Relaxed structures: NaBTiO4

In NaBTiO4, one Na atom in 5 was replaced by Sr or Cd. All runs used one cell of 35 atoms, in which the atoms and the lattice relaxed.

NaBTiO4 (I-4), relaxed in HSE06:
{"group": "I-4", "cell": {"a": 4.929, "c": 7.3}, "sites": [["B", "2d", 0, 0.5, 0.75], ["Na", "2a", 0, 0, 0], ["O", "8g", 0.1148, 0.7168, 0.6356], ["Ti", "2b", 0, 0, 0.5]]}

Sr substituting for Na in NaBTiO4 (I-4), 1 in 5, spin-polarized, relaxed in HSE06:
{"group": "I-4", "cell": {"a": 11.1, "c": 7.342}, "sites": [["B", "2c", 0, 0.5, 0.25], ["B", "8g", 0.0959, 0.2021, 0.7566], ["Na", "8g", 0.1035, 0.7102, 0.5022], ["O", "8g", 0.0031, 0.1344, 0.6651], ["O", "8g", 0.0401, 0.2903, 0.8827], ["O", "8g", 0.0544, 0.4055, 0.3632], ["O", "8g", 0.1169, 0.8276, 0.1357], ["O", "8g", 0.177, 0.2673, 0.6332], ["Sr", "2a", 0, 0, 0], ["Ti", "2b", 0, 0, 0.5], ["Ti", "8g", 0.1, 0.6906, 0.0038]]}

Sr substituting for Na in NaBTiO4 (I-4), 1 in 5, spin-polarized, relaxed in PBEsol:
{"group": "I-4", "cell": {"a": 11.113, "c": 7.312}, "sites": [["B", "2c", 0, 0.5, 0.25], ["B", "8g", 0.0991, 0.2008, 0.7525], ["Na", "8g", 0.1031, 0.7049, 0.503], ["O", "8g", 0.0057, 0.1332, 0.6509], ["O", "8g", 0.0387, 0.2882, 0.8735], ["O", "8g", 0.0547, 0.4054, 0.3642], ["O", "8g", 0.1122, 0.8314, 0.1375], ["O", "8g", 0.1831, 0.2634, 0.6319], ["Sr", "2a", 0, 0, 0], ["Ti", "2b", 0, 0, 0.5], ["Ti", "8g", 0.1001, 0.6924, 0.0031]]}

Sr substituting for Na in NaBTiO4 (I-4), 1 in 5, spin-polarized, relaxed in r2SCAN:
{"group": "I-4", "cell": {"a": 11.088, "c": 7.32}, "sites": [["B", "2c", 0, 0.5, 0.25], ["B", "8g", 0.0964, 0.202, 0.7557], ["Na", "8g", 0.1039, 0.7111, 0.5015], ["O", "8g", 0.0014, 0.1352, 0.6647], ["O", "8g", 0.0422, 0.291, 0.883], ["O", "8g", 0.0518, 0.4036, 0.3633], ["O", "8g", 0.1146, 0.8274, 0.1391], ["O", "8g", 0.1782, 0.2662, 0.6315], ["Sr", "2a", 0, 0, 0], ["Ti", "2b", 0, 0, 0.5], ["Ti", "8g", 0.0992, 0.6901, 0.0048]]}

Cd substituting for Na in NaBTiO4 (I-4), 1 in 5, spin-polarized, relaxed in HSE06:
{"group": "I-4", "cell": {"a": 11.123, "c": 7.321}, "sites": [["B", "2c", 0, 0.5, 0.25], ["B", "8g", 0.1026, 0.2016, 0.7459], ["Cd", "2a", 0, 0, 0], ["Na", "8g", 0.102, 0.7041, 0.4925], ["O", "8g", 0.0151, 0.1377, 0.63], ["O", "8g", 0.04, 0.2832, 0.8715], ["O", "8g", 0.061, 0.4111, 0.3655], ["O", "8g", 0.1116, 0.8265, 0.1529], ["O", "8g", 0.187, 0.2708, 0.6334], ["Ti", "2b", 0, 0, 0.5], ["Ti", "8g", 0.0963, 0.6979, 0.0036]]}

Cd substituting for Na in NaBTiO4 (I-4), 1 in 5, spin-polarized, relaxed in PBEsol:
{"group": "I-4", "cell": {"a": 11.105, "c": 7.309}, "sites": [["B", "2c", 0, 0.5, 0.25], ["B", "8g", 0.1015, 0.2011, 0.7467], ["Cd", "2a", 0, 0, 0], ["Na", "8g", 0.1018, 0.7027, 0.4949], ["O", "8g", 0.013, 0.1389, 0.63], ["O", "8g", 0.0396, 0.2854, 0.8701], ["O", "8g", 0.0611, 0.4101, 0.3655], ["O", "8g", 0.1093, 0.8307, 0.1482], ["O", "8g", 0.189, 0.2681, 0.635], ["Ti", "2b", 0, 0, 0.5], ["Ti", "8g", 0.0976, 0.6986, 0.0025]]}

Cd substituting for Na in NaBTiO4 (I-4), 1 in 5, spin-polarized, relaxed in r2SCAN:
{"group": "I-4", "cell": {"a": 11.095, "c": 7.289}, "sites": [["B", "2c", 0, 0.5, 0.25], ["B", "8g", 0.1025, 0.2014, 0.746], ["Cd", "2a", 0, 0, 0], ["Na", "8g", 0.1023, 0.7038, 0.4928], ["O", "8g", 0.0131, 0.1398, 0.6295], ["O", "8g", 0.0415, 0.2851, 0.8717], ["O", "8g", 0.0593, 0.4089, 0.3656], ["O", "8g", 0.1085, 0.8291, 0.1521], ["O", "8g", 0.1899, 0.2689, 0.6345], ["Ti", "2b", 0, 0, 0.5], ["Ti", "8g", 0.0966, 0.698, 0.0035]]}
